Relaxed crystal structures

CrRh6Zn5 (Cmmm), relaxed in r2SCAN:
{"group": "Cmmm", "cell": {"a": 4.224, "b": 12.649, "c": 5.982}, "sites": [["Cr", "2a", 0, 0, 0], ["Rh", "4l", 0, 0.5, 0.249], ["Rh", "8n", 0, 0.1658, 0.2493], ["Zn", "2d", 0, 0, 0.5], ["Zn", "4i", 0, 0.3337, 0], ["Zn", "4j", 0, 0.3336, 0.5]]}
